Relaxed surfaces of WMo3N6 (P63/mcm)

Miller indices refer to the conventional cell with roughly a = 4.9 Å, c = 10.2 Å. A slab's termination, or an adsorbate's site, needn't be the most stable one. Unless it was free, the lattice is the bulk crystal's, which may come from another functional.

A (10-12) slab with N6 beyond the crystal's formula (18 Mo, 42 N and 6 W atoms), relaxed in r2SCAN:
66
Lattice="4.9635 0 0 0 13.2142 0 0 0 28.2965" pbc="T T F"
N 1.805 1.303 7.161
N 1.446 0.517 7.854
N 4.135 11.333 8.449
Mo 0.615 12.107 9.026
N 1.62 10.534 9.469
N 0.77 4.03 9.608
N 3.9 6.517 9.729
N 4.106 0.068 10.07
Mo 4.248 4.746 10.282
Mo 3.282 11.323 10.306
N 3.249 2.841 10.6
N 4.135 9.439 10.626
W 2.747 0.871 10.995
W 4.939 7.38 11.049
N 1.688 12.45 10.989
Mo 1.635 3.858 11.425
N 0.733 5.748 11.399
Mo 0.789 10.491 11.369
N 1.542 8.561 11.631
N 0.928 1.971 11.693
N 3.257 4.772 12.265
N 4.134 11.387 12.272
Mo 4.207 2.916 12.499
Mo 3.228 9.534 12.48
N 4.096 7.662 12.749
N 3.341 1.023 12.775
N 1.574 10.498 13.302
N 0.888 3.865 13.363
Mo 1.666 1.963 13.628
Mo 0.808 8.585 13.601
N 0.835 0.055 13.918
N 1.654 6.672 13.914
W 2.482 4.824 14.148
W 0 11.432 14.148
N 3.309 2.977 14.382
N 4.128 9.594 14.379
Mo 4.156 1.064 14.695
Mo 3.297 7.686 14.668
N 4.076 5.784 14.933
N 3.39 12.365 14.994
N 0.867 1.987 15.547
N 1.623 8.626 15.521
Mo 1.735 0.115 15.817
Mo 0.757 6.733 15.798
N 1.707 4.877 16.031
N 0.829 11.476 16.024
N 4.036 7.678 16.604
N 3.421 1.088 16.665
N 4.23 3.901 16.897
Mo 3.329 5.791 16.871
Mo 4.174 12.372 16.927
W 0.024 2.269 17.247
W 2.216 8.778 17.302
N 3.276 10.413 17.307
N 0.828 0.21 17.671
N 1.714 6.808 17.697
Mo 0.715 4.903 18.014
Mo 1.681 11.54 17.991
N 0.858 9.581 18.226
N 1.064 3.132 18.568
N 4.193 5.619 18.688
N 3.344 12.329 18.828
Mo 4.349 10.756 19.271
N 0.829 11.53 19.847
N 3.517 9.132 20.442
N 3.159 8.346 21.135

A (10-12) slab with MoN6W beyond the crystal's formula (22 Mo, 48 N and 8 W atoms), relaxed in r2SCAN:
78
Lattice="4.9635 0 0 0 13.2142 0 0 0 27.3445" pbc="T T F"
N 0.779 4.039 7.489
N 1.703 10.646 7.489
N 3.876 6.54 7.657
N 3.569 13.147 7.657
Mo 4.259 4.733 8.159
Mo 3.186 11.34 8.159
N 3.256 2.898 8.493
N 4.189 9.505 8.493
W 2.489 0.763 8.939
W 4.956 7.37 8.939
Mo 1.652 3.861 9.3
N 0.746 5.749 9.28
Mo 0.83 10.468 9.3
N 1.736 12.356 9.28
N 0.9 1.949 9.542
N 1.581 8.556 9.542
N 3.25 4.787 10.164
N 4.196 11.395 10.164
Mo 4.191 2.932 10.366
Mo 3.255 9.54 10.366
N 3.333 1.061 10.639
N 4.113 7.668 10.639
N 0.887 3.862 11.228
N 1.595 10.469 11.228
Mo 1.645 1.964 11.52
Mo 0.837 8.571 11.52
N 0.803 0.063 11.811
N 1.679 6.67 11.811
W 2.509 4.791 12.033
W 4.937 11.398 12.033
N 3.31 2.983 12.28
N 4.135 9.591 12.28
Mo 4.137 1.078 12.566
Mo 3.308 7.685 12.566
N 4.079 5.766 12.84
N 3.366 12.374 12.84
N 0.81 1.993 13.452
N 1.671 8.6 13.452
Mo 1.698 0.123 13.672
Mo 0.784 6.73 13.672
N 1.671 4.859 13.892
N 0.81 11.467 13.892
N 3.366 1.086 14.504
N 4.079 7.693 14.504
Mo 3.308 5.774 14.778
Mo 4.137 12.381 14.778
N 4.135 3.869 15.064
N 3.31 10.476 15.064
W 4.937 2.062 15.311
W 2.509 8.669 15.311
N 0.803 0.182 15.533
N 1.679 6.789 15.533
Mo 0.837 4.888 15.824
Mo 1.645 11.495 15.824
N 1.595 2.99 16.116
N 0.887 9.597 16.116
N 4.113 5.791 16.705
N 3.333 12.398 16.705
Mo 3.255 3.92 16.978
Mo 4.191 10.527 16.978
N 4.196 2.065 17.181
N 3.25 8.672 17.181
N 1.581 4.903 17.802
N 0.9 11.51 17.802
Mo 0.83 2.992 18.045
Mo 1.652 9.599 18.045
N 1.736 1.104 18.064
N 0.746 7.711 18.064
W 4.956 6.089 18.405
W 2.489 12.696 18.405
N 4.189 3.954 18.852
N 3.256 10.562 18.852
Mo 3.186 2.12 19.185
Mo 4.259 8.727 19.185
N 3.569 0.312 19.687
N 3.876 6.919 19.687
N 1.703 2.814 19.855
N 0.779 9.421 19.855

A (10-12) slab with MoN4W beyond the crystal's formula (22 Mo, 46 N and 8 W atoms), relaxed in r2SCAN:
76
Lattice="4.9635 0 0 0 13.2142 0 0 0 27.3445" pbc="T T F"
N 4.242 0.228 7.509
N 1.065 2.769 7.631
N 1.121 9.447 7.771
Mo 0.775 0.973 8.198
Mo 1.502 7.765 8.409
N 0.717 5.79 8.467
N 1.743 12.226 8.479
W 4.932 3.578 8.922
N 3.302 8.498 8.857
W 2.413 10.316 8.911
Mo 3.361 0.046 9.282
N 4.202 1.954 9.261
Mo 4.125 6.757 9.393
N 3.368 4.808 9.499
N 4.089 11.322 9.558
N 1.711 0.963 10.13
N 0.829 7.678 10.219
Mo 1.691 5.742 10.349
Mo 0.795 12.304 10.367
N 0.828 3.873 10.613
N 1.688 10.413 10.642
N 4.101 0.048 11.228
N 3.325 6.678 11.269
Mo 4.102 4.763 11.498
Mo 3.349 11.355 11.534
N 3.276 2.855 11.785
N 4.164 9.46 11.823
W 2.474 0.973 11.994
W 4.924 7.584 12.055
N 0.812 5.773 12.263
N 1.676 12.371 12.278
Mo 1.64 3.866 12.536
Mo 0.843 10.472 12.59
N 0.884 1.948 12.815
N 1.59 8.568 12.89
N 3.276 4.786 13.428
N 4.167 11.395 13.464
Mo 4.177 2.918 13.651
Mo 3.269 9.527 13.694
N 3.278 1.051 13.88
N 4.169 7.659 13.917
N 0.892 3.878 14.455
N 1.598 10.497 14.53
Mo 1.639 1.973 14.755
Mo 0.841 8.579 14.809
N 0.805 0.074 15.067
N 1.67 6.672 15.082
W 2.521 4.861 15.29
W 0.007 11.473 15.35
N 3.281 2.986 15.521
N 4.169 9.591 15.559
Mo 4.096 1.091 15.81
Mo 3.343 7.683 15.847
N 4.12 5.767 16.076
N 3.344 12.398 16.116
N 0.794 2.033 16.702
N 1.654 8.572 16.732
Mo 1.686 0.142 16.978
Mo 0.791 6.703 16.995
N 1.653 4.767 17.125
N 0.771 11.483 17.215
N 3.357 1.123 17.787
N 4.077 7.638 17.846
Mo 3.32 5.689 17.952
N 3.244 10.491 18.083
Mo 4.084 12.4 18.062
W 0.069 2.129 18.433
W 2.513 8.867 18.423
N 4.143 3.948 18.488
N 0.739 0.22 18.865
Mo 0.98 4.681 18.935
N 1.764 6.656 18.878
Mo 1.706 11.473 19.146
N 1.361 2.998 19.574
N 1.416 9.676 19.714
N 3.203 12.217 19.835

A (10-12) slab with MoN2W beyond the crystal's formula (22 Mo, 44 N and 8 W atoms), relaxed in r2SCAN:
74
Lattice="4.9635 0 0 0 13.2142 0 0 0 27.3445" pbc="T T F"
N 4.051 0.307 7.547
N 0.643 2.72 7.753
N 1.156 9.425 7.766
Mo 0.668 0.844 8.2
N 0.806 5.782 8.412
Mo 1.633 7.718 8.402
N 1.658 12.228 8.446
W 0.095 4.057 8.846
W 2.358 10.318 8.893
N 3.271 8.564 9.047
Mo 3.344 13.168 9.289
Mo 4.085 6.762 9.364
N 3.341 4.755 9.499
N 4.055 11.306 9.583
N 1.713 0.956 10.098
N 0.84 7.664 10.207
Mo 1.7 5.75 10.402
Mo 0.765 12.296 10.378
N 0.807 3.853 10.587
N 1.649 10.428 10.658
N 4.107 0.073 11.224
N 3.362 6.68 11.259
Mo 4.099 4.757 11.512
Mo 3.324 11.356 11.559
N 3.282 2.851 11.755
N 4.149 9.461 11.836
W 2.505 0.969 11.955
W 0.025 7.625 12.02
N 0.805 5.767 12.28
N 1.662 12.387 12.282
Mo 1.646 3.854 12.533
Mo 0.827 10.478 12.596
N 0.896 1.955 12.815
N 1.596 8.569 12.891
N 3.274 4.771 13.424
N 4.161 11.396 13.481
Mo 4.178 2.908 13.631
Mo 3.267 9.538 13.713
N 3.284 1.05 13.863
N 4.171 7.675 13.92
N 0.886 3.876 14.453
N 1.585 10.491 14.53
Mo 1.655 1.968 14.748
Mo 0.836 8.591 14.812
N 0.82 0.059 15.063
N 1.677 6.678 15.064
W 2.457 4.821 15.325
W 4.94 11.477 15.39
N 3.296 2.984 15.508
N 4.163 9.594 15.589
Mo 4.121 1.09 15.786
Mo 3.346 7.689 15.832
N 4.083 5.765 16.085
N 3.338 12.372 16.121
N 0.833 2.018 16.687
N 1.674 8.592 16.758
Mo 0.782 6.695 16.943
Mo 1.717 0.15 16.967
N 1.642 4.782 17.138
N 0.769 11.49 17.247
N 3.39 1.139 17.761
N 4.104 7.691 17.846
Mo 3.36 5.684 17.981
Mo 4.101 12.492 18.055
N 4.174 3.882 18.298
W 0.124 2.128 18.451
W 2.387 8.388 18.498
N 0.824 0.218 18.898
Mo 0.849 4.727 18.943
N 1.676 6.664 18.932
Mo 1.814 11.602 19.144
N 1.326 3.02 19.579
N 1.839 9.726 19.591
N 3.394 12.138 19.797

A (10-12) slab with N2 beyond the crystal's formula (24 Mo, 50 N and 8 W atoms), relaxed in r2SCAN:
82
Lattice="4.9635 0 0 0 13.2142 0 0 0 28.2508" pbc="T T F"
N 1.755 0.858 7.389
N 1.622 10.759 7.781
Mo 0.79 12.548 7.803
N 0.78 4.099 7.972
N 3.92 6.576 8.079
N 4.048 13.058 8.319
Mo 4.24 4.812 8.66
Mo 3.261 11.276 8.762
N 3.308 2.91 8.919
N 4.121 9.45 8.97
W 2.446 1.129 9.12
W 4.957 7.405 9.424
N 1.663 12.465 9.542
Mo 1.643 3.915 9.747
Mo 0.776 10.486 9.734
N 0.775 5.789 9.756
N 0.91 1.991 10.008
N 1.56 8.557 10.004
N 3.282 4.808 10.621
N 4.106 11.388 10.637
Mo 4.203 2.946 10.849
Mo 3.232 9.511 10.851
N 3.326 1.092 11.046
N 4.114 7.658 11.132
N 0.899 3.876 11.702
N 1.569 10.481 11.659
Mo 1.668 1.966 11.964
Mo 0.831 8.575 11.993
N 0.811 0.057 12.22
N 1.674 6.673 12.284
W 2.502 4.809 12.501
W 4.952 11.422 12.482
N 3.311 2.99 12.74
N 4.134 9.589 12.744
Mo 4.136 1.083 12.981
Mo 3.306 7.682 13.045
N 4.078 5.769 13.323
N 3.364 12.377 13.274
N 0.813 1.986 13.887
N 1.668 8.606 13.925
Mo 1.703 0.119 14.1
Mo 0.779 6.733 14.151
N 0.814 11.46 14.326
N 1.668 4.866 14.364
N 3.367 1.084 14.928
N 4.081 7.689 14.977
Mo 4.139 12.384 15.206
Mo 3.309 5.77 15.269
N 4.134 3.862 15.511
N 3.311 10.478 15.507
W 4.943 2.043 15.75
W 2.493 8.645 15.769
N 0.808 0.179 15.967
N 1.67 6.795 16.031
Mo 0.814 4.886 16.286
Mo 1.651 11.492 16.258
N 1.583 2.976 16.549
N 0.913 9.586 16.591
N 3.331 12.408 17.119
N 4.119 5.761 17.205
Mo 3.243 3.906 17.402
Mo 4.213 10.556 17.399
N 4.163 2.044 17.629
N 3.339 8.679 17.613
N 1.572 4.862 18.243
N 0.922 11.509 18.247
N 1.706 1.064 18.495
Mo 0.839 2.938 18.504
Mo 1.706 9.581 18.516
N 0.819 7.602 18.709
W 2.488 12.661 18.827
W 0.036 5.723 19.131
N 4.137 3.943 19.332
N 3.325 10.616 19.281
Mo 4.184 8.79 19.489
Mo 3.205 2.04 19.591
N 3.397 7.008 19.931
N 3.525 0.277 20.171
N 1.702 2.754 20.279
Mo 1.692 7.519 20.448
N 0.86 9.307 20.47
N 0.727 5.994 20.862

A (10-12) slab with MoN2W beyond the crystal's formula (22 Mo, 44 N and 8 W atoms), relaxed in r2SCAN:
74
Lattice="4.9635 0 0 0 13.2142 0 0 0 26.1426" pbc="T T F"
N 1.309 2.84 7.157
N 1.173 9.447 7.157
Mo 0.957 1.12 7.796
Mo 1.525 7.727 7.796
N 0.682 5.719 7.86
N 1.8 12.326 7.86
N 4.156 1.917 8.347
W 0.026 3.689 8.279
N 3.289 8.524 8.347
W 2.456 10.297 8.279
Mo 3.357 0.123 8.781
Mo 4.089 6.73 8.781
N 3.331 4.774 8.914
N 4.114 11.381 8.914
N 1.657 1.04 9.596
N 0.825 7.647 9.596
Mo 1.67 5.709 9.753
Mo 0.812 12.317 9.753
N 0.774 3.824 10.006
N 1.708 10.431 10.006
N 4.128 0.056 10.661
N 3.317 6.663 10.661
Mo 4.075 4.747 10.907
Mo 3.37 11.354 10.907
N 3.275 2.846 11.195
N 4.171 9.453 11.195
W 2.506 0.981 11.418
W 4.939 7.588 11.418
N 0.792 5.751 11.659
N 1.69 12.358 11.659
Mo 1.625 3.853 11.952
Mo 0.856 10.46 11.952
N 0.885 1.947 12.264
N 1.597 8.554 12.264
N 3.261 4.781 12.835
N 4.185 11.388 12.835
Mo 4.169 2.919 13.071
Mo 3.276 9.526 13.071
N 3.261 1.057 13.307
N 4.185 7.664 13.307
N 0.885 3.891 13.879
N 1.597 10.499 13.879
Mo 1.625 1.985 14.19
Mo 0.856 8.593 14.19
N 0.792 0.087 14.483
N 1.69 6.694 14.483
W 2.506 4.857 14.725
W 4.939 11.464 14.725
N 3.275 2.993 14.948
N 4.171 9.6 14.948
Mo 4.075 1.092 15.236
Mo 3.37 7.699 15.236
N 4.128 5.783 15.482
N 3.317 12.39 15.482
N 0.774 2.015 16.137
N 1.708 8.622 16.137
Mo 1.67 0.129 16.389
Mo 0.812 6.736 16.389
N 1.657 4.798 16.547
N 0.825 11.405 16.547
N 3.331 1.064 17.228
N 4.114 7.671 17.228
Mo 3.357 5.715 17.361
Mo 4.089 12.322 17.361
N 4.156 3.921 17.795
N 3.289 10.528 17.795
W 0.026 2.149 17.864
W 2.456 8.756 17.864
N 0.682 0.12 18.283
Mo 0.957 4.719 18.346
N 1.8 6.727 18.283
Mo 1.525 11.326 18.346
N 1.309 2.999 18.985
N 1.173 9.606 18.985

A (10-12) slab (24 Mo, 48 N and 8 W atoms), relaxed in r2SCAN:
80
Lattice="4.9635 0 0 0 13.2142 0 0 0 28.2508" pbc="T T F"
N 1.745 0.878 7.365
N 1.6 10.715 7.817
Mo 0.798 12.515 7.806
N 3.713 6.627 8.154
N 4.05 13.077 8.321
Mo 3.289 11.314 8.768
N 3.269 2.996 8.882
Mo 4.031 4.984 8.878
N 4.156 9.412 8.919
W 2.412 1.18 9.072
N 0.835 5.722 9.395
W 4.903 7.573 9.374
N 1.648 12.502 9.525
Mo 0.809 10.488 9.731
Mo 1.632 3.971 9.837
N 0.883 2.035 9.983
N 1.586 8.535 9.998
N 4.101 11.383 10.634
N 3.31 4.884 10.682
Mo 4.18 2.951 10.842
Mo 3.256 9.482 10.844
N 3.302 1.105 11.022
N 4.167 7.617 11.112
N 0.872 3.891 11.731
N 1.594 10.472 11.662
Mo 1.649 1.967 11.946
Mo 0.857 8.559 11.997
N 0.804 0.05 12.203
N 1.674 6.662 12.284
W 4.962 11.411 12.438
W 2.456 4.817 12.548
N 3.296 2.982 12.73
N 4.154 9.571 12.739
Mo 4.119 1.073 12.957
Mo 3.318 7.671 13.052
N 3.364 12.368 13.267
N 4.076 5.767 13.357
N 0.803 1.988 13.863
N 1.683 8.6 13.923
Mo 1.7 0.115 14.089
Mo 0.782 6.737 14.162
N 0.799 11.467 14.328
N 1.679 4.864 14.388
N 3.37 1.085 14.894
N 4.081 7.698 14.984
Mo 4.128 12.395 15.199
Mo 3.326 5.78 15.294
N 4.149 3.871 15.521
N 3.291 10.496 15.512
W 0.026 2.035 15.703
W 2.484 8.655 15.813
N 0.808 0.19 15.967
N 1.678 6.802 16.048
Mo 0.833 4.885 16.305
Mo 1.625 11.508 16.254
N 1.61 2.961 16.52
N 0.887 9.595 16.588
N 3.279 12.449 17.139
N 4.143 5.747 17.229
Mo 3.265 3.902 17.409
Mo 4.19 10.585 17.406
N 4.136 1.969 17.569
N 3.344 8.684 17.617
N 1.599 4.818 18.267
N 0.896 11.532 18.253
Mo 0.85 2.881 18.414
Mo 1.673 9.578 18.52
N 0.834 7.564 18.726
N 1.647 1.131 18.856
W 2.542 12.494 18.877
W 0.07 5.672 19.179
N 3.289 10.654 19.332
Mo 3.414 1.869 19.373
N 4.177 3.856 19.369
Mo 4.157 8.752 19.482
N 3.395 6.989 19.93
N 3.732 0.226 20.097
Mo 1.684 7.552 20.445
N 0.881 9.352 20.434
N 0.737 5.974 20.886

A (10-12) slab with Mo2N8W2 beyond the crystal's formula (20 Mo, 44 N and 8 W atoms), relaxed in r2SCAN:
72
Lattice="4.9635 0 0 0 13.2142 0 0 0 27.3445" pbc="T T F"
N 0.686 3.983 7.517
N 3.895 6.554 7.636
Mo 4.153 4.79 8.201
N 3.167 2.631 8.473
N 4.336 9.519 8.517
N 1.697 12.403 8.648
W 0.062 7.406 8.916
W 2.261 0.862 9.075
Mo 1.569 3.793 9.241
N 0.774 5.737 9.239
Mo 0.773 10.627 9.264
N 1.617 8.679 9.46
N 0.772 1.852 9.627
N 3.238 4.703 10.083
N 4.254 11.419 10.226
Mo 3.317 9.58 10.278
Mo 4.105 2.839 10.392
N 4.154 7.69 10.582
N 3.214 0.946 10.724
N 0.837 3.844 11.215
N 1.664 10.547 11.173
Mo 0.88 8.602 11.452
Mo 1.586 1.943 11.603
N 1.699 6.68 11.73
N 0.777 0.059 11.891
W 2.449 4.795 11.963
W 0.103 11.355 12.03
N 4.177 9.588 12.234
N 3.258 2.967 12.295
Mo 3.326 7.698 12.503
Mo 4.096 1.054 12.644
N 4.078 5.775 12.764
N 3.38 12.366 12.926
N 1.685 8.613 13.377
N 0.792 1.984 13.514
Mo 0.793 6.748 13.595
Mo 1.689 0.104 13.75
N 1.69 4.868 13.831
N 0.797 11.454 13.968
N 4.065 7.7 14.419
N 3.368 1.078 14.58
Mo 3.349 5.799 14.7
Mo 4.119 12.369 14.842
N 4.187 3.886 15.049
N 3.268 10.478 15.111
W 2.379 8.712 15.314
W 0.033 2.058 15.382
N 1.704 6.793 15.453
N 0.783 0.172 15.615
Mo 0.896 4.91 15.742
Mo 1.602 11.464 15.893
N 1.644 3.009 16.129
N 0.818 9.519 16.172
N 4.231 5.906 16.62
N 3.292 12.377 16.763
Mo 3.34 4.013 16.953
N 3.192 8.648 17.119
Mo 4.128 10.486 17.066
N 4.207 2.149 17.261
N 1.709 5 17.717
N 0.864 11.388 17.885
N 1.708 1.115 18.106
Mo 0.912 3.059 18.103
Mo 1.709 9.439 18.081
W 0.221 5.991 18.27
W 2.42 12.661 18.429
N 0.785 7.664 18.696
N 3.109 10.548 18.827
N 4.278 4.221 18.871
Mo 3.292 2.063 19.143
N 3.55 0.299 19.708
N 1.795 2.87 19.827

A (10-12) slab with N4W2 beyond the crystal's formula (18 Mo, 40 N and 8 W atoms), relaxed in r2SCAN:
66
Lattice="4.9635 0 0 0 13.2142 0 0 0 25.0321" pbc="T T F"
N 0.486 5.365 7.26
N 1.996 11.972 7.26
N 4.136 1.885 7.464
N 3.309 8.492 7.464
W 4.632 3.735 7.913
W 2.813 10.342 7.913
Mo 3.435 0.212 8.081
Mo 4.01 6.819 8.081
N 3.148 4.735 8.411
N 4.297 11.343 8.411
N 1.825 0.902 8.957
N 0.656 7.509 8.957
Mo 1.552 5.694 9.171
Mo 0.93 12.301 9.171
N 0.658 3.784 9.505
N 1.824 10.391 9.505
N 4.241 0.12 10.017
N 3.204 6.727 10.017
Mo 3.994 4.777 10.392
Mo 3.451 11.384 10.392
N 3.213 2.871 10.649
N 4.233 9.478 10.649
W 2.642 0.949 10.762
W 4.803 7.556 10.762
N 0.71 5.77 11.094
N 1.772 12.377 11.094
Mo 1.569 3.861 11.431
Mo 0.913 10.468 11.431
N 0.868 1.962 11.688
N 1.613 8.569 11.688
N 3.223 4.781 12.296
N 4.222 11.388 12.296
Mo 4.131 2.919 12.516
Mo 3.314 9.526 12.516
N 3.223 1.057 12.736
N 4.222 7.664 12.736
N 0.868 3.876 13.344
N 1.613 10.483 13.344
Mo 1.569 1.977 13.601
Mo 0.913 8.584 13.601
N 0.71 0.069 13.938
N 1.772 6.676 13.938
W 2.642 4.889 14.27
W 4.803 11.496 14.27
N 3.213 2.967 14.383
N 4.233 9.574 14.383
Mo 3.994 1.062 14.64
Mo 3.451 7.669 14.64
N 4.241 5.719 15.015
N 3.204 12.326 15.015
N 0.658 2.054 15.527
N 1.824 8.661 15.527
Mo 1.552 0.144 15.861
Mo 0.93 6.751 15.861
N 1.825 4.937 16.075
N 0.656 11.544 16.075
N 3.148 1.103 16.621
N 4.297 7.71 16.621
Mo 3.435 5.627 16.951
Mo 4.01 12.234 16.951
W 4.632 2.103 17.119
W 2.813 8.71 17.119
N 4.136 3.954 17.568
N 3.309 10.561 17.568
N 0.486 0.473 17.772
N 1.996 7.08 17.772

A (10-12) slab with Mo2N4 beyond the crystal's formula (20 Mo, 40 N and 6 W atoms), relaxed in r2SCAN:
66
Lattice="4.9635 0 0 0 13.2142 0 0 0 24.9864" pbc="T T F"
N 1.777 0.882 7.404
N 0.705 7.489 7.404
N 0.897 4.156 7.828
Mo 1.683 5.974 7.817
N 1.585 10.763 7.828
Mo 0.799 12.581 7.817
N 3.394 6.479 8.326
N 4.052 13.086 8.326
Mo 4.207 4.743 8.797
Mo 3.239 11.35 8.797
N 3.383 2.884 8.914
N 4.062 9.491 8.914
W 2.464 1.149 9.144
W 0.018 7.756 9.144
N 0.842 5.896 9.568
N 1.639 12.504 9.568
Mo 1.716 3.914 9.734
Mo 0.766 10.521 9.734
N 0.935 2.001 10.019
N 1.547 8.608 10.019
N 3.363 4.801 10.661
N 4.082 11.408 10.661
Mo 4.226 2.919 10.874
Mo 3.219 9.526 10.874
N 3.345 1.079 11.074
N 4.1 7.686 11.074
N 0.923 3.875 11.676
N 1.558 10.482 11.676
Mo 1.697 1.967 11.982
Mo 0.785 8.574 11.982
N 0.846 0.056 12.236
N 1.636 6.664 12.236
W 2.482 4.824 12.493
W 0 11.432 12.493
N 3.328 2.985 12.751
N 4.118 9.592 12.751
Mo 4.179 1.075 13.005
Mo 3.267 7.682 13.005
N 4.04 5.774 13.311
N 3.405 12.381 13.311
N 0.863 1.963 13.913
N 1.618 8.57 13.913
Mo 1.745 0.123 14.112
Mo 0.737 6.73 14.112
N 1.6 4.848 14.326
N 0.882 11.455 14.326
N 3.417 1.041 14.968
N 4.029 7.648 14.968
Mo 3.248 5.735 15.253
Mo 4.198 12.342 15.253
N 4.121 3.753 15.418
N 3.324 10.36 15.418
W 4.945 1.893 15.843
W 2.5 8.5 15.843
N 0.902 0.158 16.072
N 1.58 6.765 16.072
Mo 0.757 4.906 16.189
Mo 1.725 11.513 16.189
N 1.57 3.17 16.66
N 0.912 9.777 16.66
Mo 3.281 3.675 17.169
N 4.067 5.493 17.158
Mo 4.164 10.282 17.169
N 3.378 12.1 17.158
N 4.259 2.16 17.582
N 3.186 8.767 17.582

A (10-12) slab with MoN4W beyond the crystal's formula (22 Mo, 46 N and 8 W atoms), relaxed in r2SCAN:
76
Lattice="4.9635 0 0 0 13.2142 0 0 0 28.2508" pbc="T T F"
N 1.748 0.81 7.381
N 1.607 10.641 7.807
Mo 0.811 12.495 7.852
N 4.03 12.988 8.347
Mo 3.267 11.213 8.751
N 3.209 3.022 8.908
N 4.181 9.193 8.936
W 2.445 1.284 9.077
N 0.765 5.772 9.129
N 1.653 12.401 9.542
W 0.161 7.47 9.553
Mo 0.818 10.383 9.705
Mo 1.669 4.117 9.758
N 0.885 2.149 9.904
N 1.657 8.44 10.084
N 4.122 11.283 10.593
N 3.219 4.873 10.709
Mo 4.181 3.042 10.789
Mo 3.3 9.408 10.88
N 3.31 1.158 10.952
N 4.211 7.533 11.21
N 0.853 3.953 11.669
N 1.609 10.432 11.655
Mo 1.642 2.003 11.881
N 0.804 0.057 12.124
Mo 0.876 8.534 12.079
N 1.685 6.66 12.38
W 0.027 11.424 12.4
W 2.445 4.773 12.514
N 3.29 2.986 12.703
N 4.175 9.562 12.764
Mo 4.13 1.092 12.894
Mo 3.331 7.652 13.128
N 3.37 12.382 13.191
N 4.061 5.754 13.421
N 0.81 1.992 13.79
Mo 1.7 0.135 14.008
N 1.677 8.592 13.982
Mo 0.782 6.717 14.243
N 0.805 11.474 14.268
N 1.672 4.861 14.461
N 3.384 1.099 14.829
N 4.075 7.684 15.06
Mo 4.115 12.414 15.123
Mo 3.315 5.761 15.357
N 4.155 3.866 15.548
N 3.27 10.505 15.487
W 0.037 2.08 15.737
N 0.796 0.193 15.871
W 2.455 8.643 15.85
N 1.678 6.795 16.127
Mo 1.606 11.533 16.172
Mo 0.839 4.85 16.37
N 1.629 2.899 16.582
N 0.873 9.635 16.596
N 3.234 12.533 17.041
N 4.135 5.694 17.298
Mo 4.145 10.658 17.371
N 4.226 1.979 17.542
Mo 3.264 3.81 17.462
N 3.323 8.783 17.657
N 0.825 11.627 18.166
N 1.597 4.703 18.346
Mo 0.812 2.736 18.493
Mo 1.664 9.683 18.546
N 0.828 7.666 18.708
W 2.32 12.597 18.698
N 1.717 1.08 19.122
W 0.036 5.568 19.174
N 4.237 3.83 19.343
N 3.264 10.874 19.315
Mo 4.179 8.853 19.5
N 3.415 7.078 19.904
Mo 1.67 7.572 20.399
N 0.874 9.425 20.444
N 0.734 6.042 20.87

A (10-12) slab with Mo2N6W2 beyond the crystal's formula (20 Mo, 42 N and 8 W atoms), relaxed in r2SCAN:
70
Lattice="4.9635 0 0 0 13.2142 0 0 0 26.1426" pbc="T T F"
N 3.713 6.621 7.139
Mo 4.079 4.874 7.784
N 3.14 2.767 7.855
N 4.379 9.463 7.866
N 1.729 12.426 8.063
W 4.883 7.579 8.248
N 0.822 5.623 8.298
W 2.256 0.908 8.435
Mo 0.853 10.636 8.697
Mo 1.574 3.856 8.76
N 1.628 8.683 8.875
N 0.757 1.882 8.999
N 3.292 4.803 9.548
N 4.258 11.406 9.587
Mo 3.307 9.564 9.686
Mo 4.097 2.862 9.793
N 4.185 7.655 9.979
N 3.201 0.966 10.079
N 1.669 10.532 10.591
N 0.818 3.846 10.659
Mo 0.9 8.588 10.857
Mo 1.57 1.932 10.986
N 1.696 6.673 11.135
N 0.775 0.047 11.267
W 2.451 4.803 11.367
W 0.055 11.361 11.394
N 4.186 9.574 11.63
N 3.248 2.953 11.692
Mo 3.337 7.688 11.911
Mo 4.089 1.038 12.012
N 4.081 5.774 12.205
N 3.373 12.351 12.302
N 1.7 8.608 12.779
N 0.774 1.967 12.886
Mo 0.801 6.754 13.012
Mo 1.681 0.099 13.13
N 1.708 4.885 13.256
N 0.782 11.459 13.363
N 4.072 7.716 13.841
N 3.365 1.078 13.938
Mo 3.356 5.815 14.13
Mo 4.108 12.378 14.232
N 4.197 3.899 14.451
N 3.259 10.492 14.513
W 2.426 8.706 14.749
W 0.03 2.05 14.776
N 1.707 6.806 14.876
N 0.786 0.18 15.008
Mo 0.912 4.921 15.156
Mo 1.582 11.479 15.285
N 1.663 3.007 15.484
N 0.813 9.535 15.552
N 4.244 5.887 16.064
N 3.261 12.412 16.163
Mo 3.349 3.991 16.349
Mo 4.139 10.503 16.456
N 4.153 2.05 16.594
N 3.188 8.661 16.556
N 1.725 4.971 17.144
N 0.854 11.384 17.267
Mo 0.908 2.997 17.383
Mo 1.629 9.431 17.445
W 0.225 5.944 17.707
N 1.66 1.229 17.845
W 2.563 12.488 17.894
N 0.753 7.64 18.08
N 4.305 4.085 18.288
N 3.066 10.604 18.277
Mo 3.366 1.978 18.359
N 3.732 0.232 19.003
